Relaxed structures from a DFT study of V on Si's site at the C core of the basal 90° Shockley partial in SiC (P63mc)

They can include metastable forms and reference structures, such as a clean host or a free molecule. Learned potentials proposed many of the starting structures, and made any amorphous part.

The defect in the dipole's cell (C448Si447V, net moment 1 μB), relaxed in r2SCAN:
896
Lattice="19.5527 -20.1928 -1.5565 17.7566 20.1928 1.5522 0 0 12.3107" pbc="T T T"
Si 8.956 -2.396 -0.161
C 8.889 -5.503 -0.06
C 17.579 -17.965 -0.013
Si 19.37 -17.342 -0.007
C 19.455 -15.449 -0.009
Si 15.939 -14.795 -0.011
Si 21.243 -14.823 -0.01
C 15.97 -12.905 -0.011
C 21.283 -12.921 -0.012
Si 14.206 -12.275 -0.012
Si 19.512 -12.288 -0.011
Si 24.852 -12.308 -0.019
C 14.204 -10.402 -0.013
C 19.521 -10.396 -0.012
C 24.865 -10.397 -0.014
Si 12.429 -9.791 -0.014
Si 17.743 -9.766 -0.011
Si 23.084 -9.755 -0.012
Si 28.433 -9.759 -0.016
C 12.411 -7.916 -0.019
C 17.721 -7.874 -0.011
C 23.076 -7.844 -0.01
C 28.442 -7.83 -0.009
Si 8.883 -7.353 -0.033
Si 14.171 -7.282 -0.014
Si 19.49 -7.241 -0.011
Si 24.858 -7.197 -0.009
Si 30.235 -7.204 -0.018
C 14.128 -5.404 -0.012
C 19.437 -5.351 -0.01
C 24.83 -5.285 -0.005
C 30.261 -5.287 -0.021
Si 10.644 -4.886 -0.019
Si 5.408 -4.813 -0.018
Si 15.874 -4.748 -0.01
Si 21.202 -4.706 -0.011
Si 32.082 -4.689 -0.011
Si 26.619 -4.617 0.03
C 10.646 -3.052 -0.008
C 5.49 -2.926 -0.013
C 15.77 -2.856 -0.006
C 21.087 -2.811 -0.014
C 32.164 -2.783 -0.016
Si 13.983 -2.252 -0.003
Si 3.789 -2.238 0.014
Si 19.267 -2.198 -0.009
Si 24.642 -2.115 0.01
Si 30.376 -2.107 -0.029
C 13.768 -0.364 0.014
C 19.057 -0.313 -0.007
C 36.012 -0.303 -0.005
C 26.564 -2.683 0.09
C 4.053 -0.346 0.075
Si 5.929 0.243 0.128
Si 11.972 0.244 0.089
Si 27.17 0.537 0.37
Si 9.387 0.204 1.236
C 8.065 -3.036 1.379
Si 25.079 0.535 1.401
C 8.963 2.098 1.425
C 20.231 -17.98 1.535
C 22.119 -15.465 1.531
C 16.806 -15.432 1.528
Si 18.584 -14.808 1.528
Si 23.918 -14.85 1.524
C 13.326 -12.883 1.528
C 18.623 -12.912 1.527
C 23.953 -12.938 1.522
Si 16.856 -12.281 1.527
Si 22.178 -12.295 1.526
C 11.549 -10.411 1.526
C 16.86 -10.398 1.526
C 22.191 -10.394 1.527
C 27.539 -10.406 1.522
Si 9.772 -9.808 1.524
Si 15.084 -9.776 1.526
Si 20.409 -9.762 1.527
Si 25.76 -9.753 1.525
C 9.765 -7.943 1.513
C 15.063 -7.893 1.524
C 20.392 -7.862 1.528
C 25.762 -7.831 1.529
Si 11.529 -7.325 1.526
Si 16.824 -7.257 1.527
Si 22.168 -7.225 1.528
Si 27.549 -7.186 1.534
C 6.255 -5.459 1.519
C 11.508 -5.463 1.529
C 16.772 -5.371 1.528
C 22.119 -5.331 1.529
C 27.557 -5.267 1.546
Si 8.027 -4.883 1.464
Si 13.241 -4.785 1.527
Si 18.527 -4.726 1.528
Si 23.893 -4.675 1.532
Si 29.385 -4.655 1.532
C 2.889 -2.871 1.545
C 13.164 -2.893 1.537
C 18.412 -2.833 1.529
C 23.776 -2.781 1.534
C 29.455 -2.758 1.533
Si 6.369 -2.36 1.534
Si 11.392 -2.306 1.528
Si 16.608 -2.217 1.535
Si 21.939 -2.175 1.53
Si 33.118 -2.173 1.527
C 16.388 -0.331 1.55
C 21.694 -0.293 1.527
C 33.361 -0.28 1.501
Si 19.895 0.328 1.535
Si 35.162 0.336 1.525
Si 29.926 0.395 1.524
C 14.381 2.179 1.545
C 19.725 2.221 1.537
C 24.911 2.386 1.549
Si 5.18 2.797 1.549
Si 10.748 2.763 1.521
Si 16.153 2.822 1.541
Si 21.469 2.865 1.537
Si 31.858 2.894 1.544
C 5.247 4.698 1.538
C 10.685 4.665 1.531
C 16.067 4.713 1.539
C 21.396 4.75 1.543
C 31.921 4.78 1.543
Si 7.055 5.31 1.511
Si 12.468 5.317 1.537
Si 17.838 5.355 1.54
Si 23.147 5.404 1.55
Si 28.426 5.458 1.548
C 7.077 7.232 1.527
C 12.443 7.228 1.539
C 17.798 7.251 1.541
C 23.118 7.283 1.547
C 28.426 7.322 1.543
Si 10.654 7.857 1.537
Si 16.013 7.87 1.541
Si 21.341 7.887 1.543
Si 26.651 7.915 1.548
C 10.658 9.775 1.541
C 16.007 9.765 1.543
C 21.328 9.765 1.542
C 26.644 9.776 1.539
Si 14.229 10.403 1.543
Si 19.558 10.396 1.543
Si 24.867 10.383 1.54
C 14.252 12.31 1.546
C 19.572 12.287 1.545
C 24.866 12.25 1.536
Si 16.041 12.93 1.546
Si 21.347 12.898 1.543
C 16.096 14.824 1.55
C 21.389 14.78 1.545
Si 27.662 -2.092 1.606
C 11.146 -0.416 1.608
C 1.344 -0.317 1.553
Si 3.151 0.303 1.572
Si 14.565 0.286 1.572
C 3.352 2.194 1.554
C 30.083 2.288 1.558
Si 26.662 2.991 1.601
C 26.665 4.846 1.573
Si 17.892 15.45 1.551
C 18.005 17.346 1.557
Si 16.257 17.995 1.553
C 28.156 -0.239 1.736
C 6.743 -0.524 1.768
C 8.27 -0.531 2.498
Si 8.805 -2.36 2.917
Si 8.883 -7.342 3.048
C 8.879 -5.482 3.025
Si 24.684 -2.119 3.042
C 24.412 -0.237 2.998
C 30.82 -0.248 3.014
Si 22.556 0.36 3.045
Si 7.938 2.723 2.979
C 7.952 4.646 3.029
C 17.574 -17.964 3.067
Si 19.366 -17.341 3.071
C 19.452 -15.448 3.068
Si 15.949 -14.782 3.067
Si 21.24 -14.822 3.068
C 15.977 -12.897 3.067
C 21.282 -12.92 3.065
Si 14.208 -12.277 3.068
Si 19.511 -12.288 3.066
Si 24.854 -12.31 3.059
C 14.207 -10.405 3.066
C 19.52 -10.396 3.066
C 24.867 -10.398 3.064
Si 12.432 -9.795 3.064
Si 17.742 -9.767 3.066
Si 23.084 -9.756 3.065
Si 28.433 -9.758 3.064
C 12.418 -7.927 3.059
C 17.72 -7.874 3.066
C 23.077 -7.845 3.067
C 28.442 -7.829 3.073
Si 14.173 -7.284 3.062
Si 19.489 -7.242 3.067
Si 24.859 -7.199 3.067
Si 30.235 -7.204 3.075
C 14.133 -5.406 3.061
C 19.435 -5.352 3.067
C 24.832 -5.288 3.068
C 30.263 -5.288 3.084
Si 5.408 -4.819 3.069
Si 10.618 -4.832 3.05
Si 15.874 -4.746 3.067
Si 21.2 -4.708 3.067
Si 32.088 -4.696 3.074
Si 26.622 -4.62 3.074
C 5.494 -2.941 3.08
C 10.573 -2.938 3.057
C 15.77 -2.853 3.072
C 21.08 -2.816 3.067
C 32.183 -2.801 3.079
C 26.573 -2.688 3.077
Si 3.784 -2.248 3.085
Si 13.98 -2.246 3.08
Si 19.264 -2.199 3.069
Si 30.413 -2.111 3.07
C 13.7 -0.364 3.133
C 3.971 -0.349 3.115
C 19.047 -0.315 3.066
C 36.001 -0.302 3.076
Si 0.503 0.321 3.095
Si 17.247 0.311 3.077
Si 32.564 0.361 3.052
C 6.066 2.132 3.072
C 11.661 2.124 3.088
C 17.071 2.205 3.076
C 22.355 2.247 3.078
C 32.71 2.255 3.077
C 27.527 2.377 3.147
Si 2.486 2.831 3.095
Si 13.453 2.784 3.086
Si 18.825 2.843 3.074
Si 24.071 2.93 3.099
Si 34.485 2.871 3.077
Si 29.277 2.999 3.093
C 13.377 4.683 3.077
C 18.741 4.73 3.078
C 24.03 4.801 3.099
C 29.3 4.851 3.082
Si 9.757 5.284 3.065
Si 15.157 5.336 3.079
Si 20.5 5.374 3.08
Si 25.782 5.445 3.106
Si 31.07 5.436 3.082
C 9.757 7.212 3.074
C 15.122 7.24 3.08
C 20.463 7.262 3.081
C 25.769 7.311 3.091
Si 7.977 7.866 3.07
Si 13.333 7.862 3.08
Si 18.683 7.878 3.08
Si 23.993 7.903 3.085
Si 29.31 7.918 3.082
C 13.332 9.769 3.082
C 18.672 9.765 3.081
C 23.983 9.77 3.08
Si 11.553 10.421 3.08
Si 16.898 10.399 3.082
Si 22.21 10.39 3.081
C 11.569 12.345 3.084
C 16.919 12.298 3.084
C 22.216 12.269 3.081
Si 18.7 12.918 3.085
Si 23.989 12.866 3.075
Si 13.367 12.952 3.084
C 18.754 14.808 3.088
C 13.412 14.852 3.085
Si 20.539 15.427 3.087
Si 15.223 15.468 3.088
C 15.329 17.366 3.09
Si 18.911 17.979 3.097
Si 5.764 0.241 3.154
Si 11.82 0.224 3.192
Si 27.876 0.564 3.442
Si 8.335 0.216 4.308
C 8.058 -3.007 4.506
Si 29.97 0.54 4.472
C 8.793 2.084 4.508
C 20.23 -17.978 4.609
Si 22.036 -17.358 4.613
C 22.118 -15.463 4.605
C 16.804 -15.434 4.607
Si 18.583 -14.809 4.608
Si 23.918 -14.848 4.599
C 13.322 -12.89 4.607
C 18.623 -12.913 4.606
C 23.953 -12.937 4.598
Si 16.857 -12.281 4.607
Si 22.178 -12.294 4.603
C 11.55 -10.411 4.603
C 16.86 -10.398 4.606
C 22.191 -10.394 4.604
C 27.538 -10.407 4.599
Si 9.773 -9.81 4.599
Si 15.084 -9.775 4.604
Si 20.409 -9.761 4.605
Si 25.76 -9.752 4.603
C 9.766 -7.947 4.586
C 15.063 -7.892 4.602
C 20.393 -7.86 4.605
C 25.761 -7.829 4.607
Si 11.529 -7.324 4.589
Si 16.824 -7.257 4.604
Si 22.17 -7.223 4.606
Si 27.544 -7.177 4.612
C 6.257 -5.462 4.601
C 11.508 -5.46 4.581
C 16.773 -5.372 4.605
C 22.126 -5.325 4.606
C 27.535 -5.243 4.625
Si 8.021 -4.869 4.561
Si 13.249 -4.799 4.601
Si 18.527 -4.727 4.606
Si 23.904 -4.668 4.605
Si 29.339 -4.604 4.609
C 2.891 -2.865 4.625
C 13.183 -2.919 4.608
C 18.413 -2.834 4.608
C 23.811 -2.766 4.596
C 29.338 -2.63 4.605
Si 11.416 -2.364 4.625
Si 6.376 -2.299 4.616
Si 16.614 -2.218 4.611
Si 21.951 -2.173 4.599
Si 33.128 -2.174 4.609
C 1.359 -0.317 4.644
C 16.411 -0.331 4.615
C 21.696 -0.293 4.575
C 33.361 -0.282 4.607
Si 14.602 0.288 4.63
Si 19.896 0.328 4.594
Si 35.159 0.337 4.618
Si 25.119 0.387 4.598
C 3.366 2.189 4.638
C 14.399 2.181 4.618
C 19.721 2.22 4.612
C 24.958 2.285 4.631
C 30.141 2.391 4.621
Si 10.682 2.691 4.599
Si 5.199 2.784 4.632
Si 16.163 2.825 4.616
Si 21.463 2.865 4.614
Si 31.892 2.937 4.618
C 10.652 4.625 4.608
C 5.254 4.689 4.618
C 16.072 4.715 4.616
C 21.393 4.751 4.619
C 26.662 4.833 4.648
C 31.941 4.809 4.619
Si 7.061 5.298 4.59
Si 12.451 5.298 4.614
Si 17.841 5.357 4.617
Si 23.14 5.416 4.626
Si 28.426 5.447 4.631
C 7.079 7.225 4.605
C 12.435 7.218 4.616
C 17.799 7.252 4.619
C 23.114 7.29 4.624
C 28.426 7.315 4.623
Si 10.652 7.859 4.613
Si 16.014 7.871 4.618
Si 21.339 7.89 4.621
Si 26.651 7.914 4.626
C 10.658 9.776 4.618
C 16.007 9.766 4.62
C 21.327 9.767 4.62
C 26.643 9.774 4.616
Si 14.23 10.406 4.62
Si 19.557 10.396 4.621
Si 24.868 10.384 4.618
C 14.251 12.313 4.622
C 19.571 12.286 4.623
C 24.867 12.254 4.614
Si 16.041 12.931 4.623
Si 21.346 12.897 4.621
C 16.096 14.825 4.626
C 21.388 14.778 4.624
Si 17.892 15.451 4.628
C 18.004 17.35 4.634
Si 16.253 17.995 4.631
Si 27.38 -2.064 4.673
C 6.59 -0.402 4.699
Si 3.179 0.298 4.671
Si 26.669 2.973 4.675
C 11.024 -0.533 4.831
C 26.894 -0.232 4.798
C 9.489 -0.552 5.521
Si 8.979 -2.385 5.979
C 17.579 -17.965 6.143
Si 19.37 -17.342 6.148
C 19.455 -15.449 6.146
Si 15.939 -14.795 6.145
Si 21.243 -14.823 6.146
C 15.97 -12.905 6.144
C 21.283 -12.921 6.143
Si 14.206 -12.275 6.144
Si 19.512 -12.288 6.144
Si 24.853 -12.309 6.136
C 14.205 -10.402 6.142
C 19.521 -10.396 6.143
C 24.865 -10.397 6.141
Si 12.429 -9.792 6.141
Si 17.743 -9.766 6.143
Si 23.084 -9.755 6.143
Si 28.433 -9.759 6.139
C 12.412 -7.918 6.136
C 17.722 -7.874 6.142
C 23.076 -7.844 6.145
C 28.442 -7.83 6.146
Si 8.883 -7.355 6.122
Si 14.172 -7.285 6.141
Si 19.49 -7.242 6.144
Si 24.858 -7.197 6.146
Si 30.235 -7.204 6.138
C 8.89 -5.506 6.096
C 14.132 -5.409 6.143
C 19.438 -5.352 6.144
C 30.261 -5.287 6.134
Si 10.646 -4.891 6.136
Si 5.409 -4.812 6.137
Si 15.877 -4.751 6.145
Si 21.203 -4.707 6.144
Si 32.082 -4.689 6.144
C 10.656 -3.06 6.145
C 5.49 -2.925 6.143
C 21.089 -2.811 6.14
C 32.164 -2.783 6.139
Si 19.27 -2.198 6.144
Si 30.376 -2.107 6.126
C 19.064 -0.313 6.144
C 24.234 -0.261 6.101
C 30.643 -0.216 6.079
Si 22.49 0.35 6.126
Si 32.497 0.371 6.125
C 11.687 2.13 6.139
C 22.346 2.246 6.149
Si 7.949 2.727 6.094
Si 13.467 2.797 6.15
C 7.956 4.649 6.127
Si 9.756 5.292 6.141
C 9.757 7.218 6.149
Si 7.976 7.867 6.146
C 24.83 -5.285 6.151
Si 26.619 -4.617 6.185
C 15.778 -2.859 6.15
C 26.564 -2.683 6.246
Si 13.993 -2.256 6.152
Si 3.79 -2.238 6.17
Si 24.642 -2.115 6.165
C 13.794 -0.367 6.17
C 4.053 -0.345 6.231
C 36.011 -0.303 6.151
Si 12.004 0.24 6.208
Si 0.499 0.323 6.169
Si 17.253 0.311 6.155
C 6.096 2.143 6.188
C 17.071 2.204 6.156
C 32.698 2.257 6.156
C 27.515 2.354 6.226
Si 18.826 2.841 6.154
Si 24.065 2.934 6.153
Si 29.268 2.947 6.175
Si 34.481 2.868 6.159
C 13.382 4.691 6.152
C 18.741 4.729 6.156
C 24.028 4.803 6.158
C 29.293 4.82 6.168
Si 15.16 5.34 6.154
Si 20.501 5.373 6.159
Si 25.782 5.442 6.18
Si 31.063 5.425 6.16
C 15.124 7.241 6.156
C 20.463 7.262 6.16
C 25.769 7.309 6.167
Si 13.334 7.861 6.154
Si 18.683 7.878 6.159
Si 23.993 7.903 6.163
Si 29.31 7.919 6.159
C 13.334 9.767 6.157
C 18.672 9.765 6.16
C 23.983 9.769 6.158
Si 11.555 10.416 6.158
Si 16.898 10.4 6.16
Si 22.211 10.39 6.159
C 11.575 12.334 6.162
C 16.918 12.298 6.162
C 22.217 12.269 6.159
Si 13.369 12.949 6.164
Si 18.7 12.919 6.162
Si 23.991 12.865 6.155
C 13.418 14.849 6.167
C 18.753 14.809 6.165
Si 20.539 15.43 6.166
Si 15.225 15.466 6.167
C 15.335 17.364 6.17
Si 18.913 17.98 6.177
Si 5.93 0.246 6.285
Si 27.17 0.537 6.525
Si 9.414 0.216 7.371
C 8.073 -3.028 7.524
Si 8.03 -4.878 7.615
Si 25.079 0.534 7.557
C 8.963 2.1 7.571
C 20.231 -17.98 7.69
C 22.119 -15.465 7.686
C 16.806 -15.432 7.683
Si 18.584 -14.808 7.683
Si 23.919 -14.85 7.679
C 13.326 -12.883 7.683
C 18.623 -12.912 7.682
C 23.953 -12.938 7.678
Si 16.856 -12.282 7.682
Si 22.178 -12.295 7.681
C 11.549 -10.411 7.682
C 16.86 -10.398 7.681
C 22.191 -10.394 7.682
C 27.539 -10.406 7.678
Si 9.772 -9.809 7.68
Si 15.084 -9.777 7.682
Si 20.409 -9.762 7.683
Si 25.76 -9.753 7.68
C 9.765 -7.944 7.668
C 15.063 -7.894 7.68
C 20.392 -7.862 7.683
C 25.762 -7.831 7.684
Si 11.53 -7.327 7.681
Si 16.826 -7.26 7.681
Si 22.168 -7.225 7.684
Si 27.549 -7.186 7.689
C 6.257 -5.456 7.674
C 11.511 -5.466 7.684
C 16.776 -5.376 7.682
C 22.119 -5.331 7.684
C 27.557 -5.267 7.701
Si 13.246 -4.793 7.681
Si 18.529 -4.728 7.683
Si 23.893 -4.676 7.687
Si 29.385 -4.655 7.687
C 2.888 -2.871 7.7
C 13.177 -2.907 7.69
C 18.418 -2.835 7.684
C 23.776 -2.781 7.689
C 29.455 -2.758 7.688
Si 6.374 -2.357 7.686
Si 11.41 -2.32 7.679
Si 16.618 -2.219 7.689
Si 21.94 -2.175 7.685
Si 33.118 -2.173 7.683
C 11.181 -0.435 7.708
C 1.344 -0.316 7.708
C 16.413 -0.333 7.696
C 21.694 -0.293 7.682
C 33.361 -0.28 7.656
Si 3.15 0.303 7.726
Si 14.593 0.281 7.719
Si 19.896 0.327 7.69
Si 35.162 0.336 7.681
Si 29.926 0.395 7.679
C 3.352 2.195 7.709
C 14.385 2.177 7.699
C 19.725 2.22 7.693
C 30.083 2.288 7.713
C 24.911 2.386 7.705
Si 5.18 2.799 7.703
Si 10.742 2.774 7.667
Si 16.155 2.822 7.695
Si 21.469 2.865 7.692
Si 31.858 2.894 7.699
C 5.247 4.699 7.693
C 10.682 4.675 7.677
C 16.069 4.713 7.694
C 21.396 4.749 7.698
C 26.665 4.846 7.728
C 31.921 4.78 7.699
Si 7.056 5.309 7.666
Si 12.468 5.319 7.691
Si 17.838 5.355 7.695
Si 23.147 5.403 7.705
Si 28.426 5.458 7.703
C 7.077 7.232 7.683
C 12.443 7.23 7.694
C 17.798 7.251 7.697
C 23.118 7.282 7.702
C 28.426 7.322 7.698
Si 10.654 7.857 7.691
Si 16.013 7.871 7.696
Si 21.341 7.887 7.699
Si 26.65 7.915 7.703
C 10.658 9.775 7.696
C 16.007 9.766 7.698
C 21.329 9.765 7.698
C 26.644 9.776 7.694
Si 14.229 10.403 7.698
Si 19.558 10.396 7.698
Si 24.867 10.382 7.696
C 24.866 12.25 7.692
C 14.252 12.31 7.702
C 19.572 12.287 7.7
Si 16.04 12.93 7.702
Si 21.347 12.899 7.698
C 16.096 14.824 7.705
C 21.389 14.781 7.701
Si 17.892 15.45 7.706
C 18.005 17.346 7.713
Si 16.256 17.995 7.709
Si 27.662 -2.092 7.762
Si 26.662 2.991 7.756
C 6.751 -0.521 7.921
C 28.156 -0.239 7.892
C 8.288 -0.526 8.64
Si 8.809 -2.358 9.065
Si 7.94 2.718 9.134
C 17.574 -17.964 9.222
Si 19.366 -17.341 9.226
C 19.452 -15.448 9.224
Si 15.949 -14.782 9.223
Si 21.241 -14.822 9.223
C 15.977 -12.897 9.222
C 21.282 -12.92 9.22
Si 14.208 -12.277 9.223
Si 19.511 -12.288 9.222
Si 24.855 -12.311 9.214
C 14.207 -10.405 9.222
C 19.52 -10.396 9.222
C 24.867 -10.398 9.219
Si 12.432 -9.796 9.22
Si 17.742 -9.768 9.222
Si 23.084 -9.756 9.221
Si 28.433 -9.758 9.219
C 12.418 -7.927 9.215
C 17.72 -7.876 9.222
C 23.077 -7.845 9.222
C 28.442 -7.829 9.229
Si 8.883 -7.341 9.202
Si 14.174 -7.285 9.218
Si 19.489 -7.243 9.222
Si 24.859 -7.199 9.223
Si 30.235 -7.205 9.23
C 8.879 -5.48 9.178
C 14.135 -5.408 9.219
C 19.436 -5.353 9.224
C 24.832 -5.289 9.223
C 30.263 -5.288 9.239
Si 5.409 -4.818 9.223
Si 10.619 -4.834 9.204
Si 15.881 -4.755 9.222
Si 21.2 -4.708 9.223
Si 32.088 -4.696 9.23
Si 26.622 -4.62 9.23
C 5.496 -2.94 9.231
C 10.575 -2.936 9.207
C 15.787 -2.87 9.227
C 21.082 -2.816 9.223
C 32.183 -2.802 9.234
C 26.572 -2.688 9.233
Si 14.004 -2.267 9.23
Si 3.785 -2.248 9.238
Si 19.266 -2.2 9.225
Si 24.683 -2.119 9.198
Si 30.413 -2.111 9.225
C 19.049 -0.316 9.224
C 36.001 -0.302 9.232
C 24.411 -0.237 9.154
C 30.82 -0.248 9.17
Si 17.25 0.309 9.232
Si 22.555 0.36 9.201
Si 32.564 0.361 9.208
C 6.066 2.132 9.226
C 11.64 2.177 9.229
C 17.07 2.203 9.232
C 22.354 2.246 9.234
C 32.71 2.255 9.232
Si 13.449 2.777 9.239
Si 18.825 2.843 9.23
Si 34.485 2.871 9.233
Si 29.277 2.999 9.248
C 7.954 4.642 9.184
C 13.378 4.684 9.231
C 18.741 4.73 9.233
C 29.3 4.851 9.238
Si 9.757 5.284 9.219
Si 15.157 5.336 9.234
Si 20.5 5.373 9.236
Si 31.07 5.436 9.237
C 9.757 7.212 9.229
C 15.122 7.24 9.235
C 20.463 7.262 9.237
C 25.769 7.311 9.246
Si 7.977 7.865 9.225
Si 13.333 7.862 9.235
Si 18.683 7.878 9.236
Si 23.993 7.903 9.241
Si 29.31 7.918 9.237
C 13.332 9.769 9.237
C 18.672 9.765 9.237
C 23.983 9.77 9.236
Si 11.553 10.421 9.236
Si 16.898 10.399 9.237
Si 22.211 10.39 9.236
C 11.569 12.345 9.24
C 16.919 12.298 9.24
C 22.217 12.27 9.236
Si 18.7 12.918 9.24
Si 23.99 12.868 9.23
Si 13.367 12.952 9.239
C 18.754 14.808 9.243
C 13.412 14.852 9.241
Si 20.539 15.427 9.242
Si 15.222 15.468 9.243
C 15.329 17.366 9.245
C 13.776 -0.407 9.255
C 3.972 -0.349 9.267
Si 5.765 0.242 9.305
Si 0.503 0.321 9.251
C 27.527 2.377 9.303
Si 2.486 2.831 9.251
Si 24.071 2.929 9.255
C 24.03 4.801 9.255
Si 25.782 5.444 9.262
Si 18.911 17.98 9.252
V 11.818 0.187 9.412
Si 27.876 0.564 9.598
Si 8.334 0.209 10.472
Si 29.97 0.54 10.628
C 9.765 -7.945 10.741
Si 11.528 -7.324 10.745
C 11.507 -5.458 10.738
Si 8.02 -4.868 10.714
C 8.057 -3.005 10.658
C 21.694 -0.293 10.732
C 8.79 2.079 10.669
Si 7.063 5.295 10.746
C 20.23 -17.978 10.764
Si 22.036 -17.359 10.768
C 22.118 -15.464 10.761
C 16.804 -15.434 10.762
Si 18.583 -14.809 10.763
Si 23.918 -14.848 10.754
C 13.322 -12.89 10.762
C 18.623 -12.913 10.762
C 23.953 -12.937 10.753
Si 16.857 -12.281 10.762
Si 22.178 -12.295 10.758
C 11.55 -10.411 10.759
C 16.86 -10.398 10.762
C 22.191 -10.394 10.76
C 27.538 -10.408 10.755
Si 9.773 -9.809 10.755
Si 15.084 -9.775 10.76
Si 20.409 -9.761 10.76
Si 25.76 -9.752 10.758
C 15.063 -7.892 10.759
C 20.393 -7.86 10.761
C 25.761 -7.829 10.762
Si 16.825 -7.259 10.761
Si 22.17 -7.223 10.761
Si 27.544 -7.177 10.768
C 6.257 -5.462 10.755
C 16.774 -5.375 10.764
C 22.126 -5.325 10.762
C 27.535 -5.243 10.78
Si 13.246 -4.795 10.756
Si 18.528 -4.728 10.763
Si 23.904 -4.668 10.761
Si 29.339 -4.604 10.764
C 2.891 -2.865 10.779
C 13.175 -2.911 10.761
C 18.414 -2.835 10.765
C 23.81 -2.766 10.752
C 29.338 -2.63 10.76
Si 11.402 -2.354 10.775
Si 6.374 -2.299 10.768
Si 16.615 -2.221 10.767
Si 21.951 -2.173 10.755
Si 33.128 -2.174 10.765
Si 27.38 -2.064 10.828
C 6.585 -0.402 10.846
C 1.36 -0.317 10.798
C 16.41 -0.334 10.774
C 33.361 -0.282 10.763
Si 3.179 0.298 10.825
Si 14.596 0.28 10.781
Si 19.893 0.327 10.753
Si 35.159 0.337 10.774
Si 25.119 0.387 10.753
C 3.367 2.189 10.793
C 14.394 2.176 10.772
C 19.72 2.22 10.768
C 24.958 2.285 10.786
C 30.141 2.391 10.776
Si 10.673 2.689 10.756
Si 5.201 2.783 10.787
Si 16.16 2.823 10.77
Si 21.462 2.865 10.77
Si 31.892 2.937 10.773
Si 26.669 2.973 10.83
C 10.65 4.628 10.768
C 5.255 4.688 10.773
C 16.071 4.713 10.771
C 21.393 4.751 10.774
C 26.662 4.833 10.804
C 31.941 4.809 10.774
Si 12.451 5.296 10.767
Si 17.84 5.356 10.772
Si 23.14 5.416 10.781
Si 28.426 5.447 10.786
C 7.08 7.223 10.76
C 12.435 7.217 10.771
C 17.799 7.251 10.774
C 23.114 7.29 10.779
C 28.426 7.315 10.779
Si 10.652 7.857 10.769
Si 16.014 7.871 10.773
Si 21.339 7.89 10.776
Si 26.651 7.914 10.782
C 10.658 9.775 10.773
C 16.007 9.766 10.775
C 21.327 9.767 10.775
C 26.643 9.774 10.772
Si 14.23 10.405 10.775
Si 19.557 10.396 10.776
Si 24.868 10.384 10.773
C 14.251 12.312 10.778
C 19.571 12.287 10.778
C 24.867 12.255 10.769
Si 16.041 12.931 10.779
Si 21.346 12.898 10.776
C 16.096 14.825 10.781
C 21.389 14.779 10.779
Si 17.892 15.451 10.783
C 18.004 17.35 10.79
Si 16.253 17.995 10.786
C 26.894 -0.232 10.953
C 10.898 -0.521 11.078
C 9.434 -0.568 11.737
C 30.643 -0.216 12.234
C 24.234 -0.261 12.257
Si 0.499 0.323 12.325
Si 17.242 0.311 12.316
Si 22.49 0.351 12.281
Si 32.497 0.371 12.28
C 6.096 2.14 12.344
C 11.685 2.134 12.303
C 17.067 2.203 12.312
C 22.346 2.246 12.304
C 32.698 2.257 12.311
Si 7.949 2.724 12.255
Si 13.464 2.797 12.305
Si 18.824 2.84 12.31
Si 24.065 2.934 12.308
Si 29.268 2.947 12.331
Si 34.481 2.868 12.314
C 7.956 4.647 12.284
C 13.382 4.69 12.307
C 18.74 4.728 12.312
C 24.028 4.803 12.313
C 29.293 4.82 12.324
Si 9.757 5.288 12.301
Si 15.16 5.339 12.308
Si 20.5 5.372 12.314
Si 25.782 5.442 12.336
Si 31.063 5.425 12.315
C 9.758 7.215 12.308
C 15.123 7.241 12.311
C 20.463 7.262 12.315
C 25.769 7.309 12.322
Si 7.977 7.865 12.302
Si 13.334 7.86 12.309
Si 18.683 7.878 12.314
Si 23.993 7.903 12.318
Si 29.31 7.919 12.315
C 13.334 9.766 12.312
C 18.672 9.765 12.315
C 23.983 9.77 12.313
Si 11.555 10.416 12.313
Si 16.898 10.399 12.315
Si 22.211 10.39 12.314
C 11.575 12.333 12.318
C 16.919 12.298 12.317
C 22.217 12.27 12.314
Si 13.369 12.949 12.319
Si 18.7 12.919 12.317
Si 23.991 12.865 12.31
C 13.418 14.849 12.323
C 18.754 14.809 12.321
Si 20.539 15.43 12.32
Si 15.225 15.466 12.322
C 15.335 17.364 12.326
Si 18.913 17.98 12.332
C 27.515 2.354 12.381
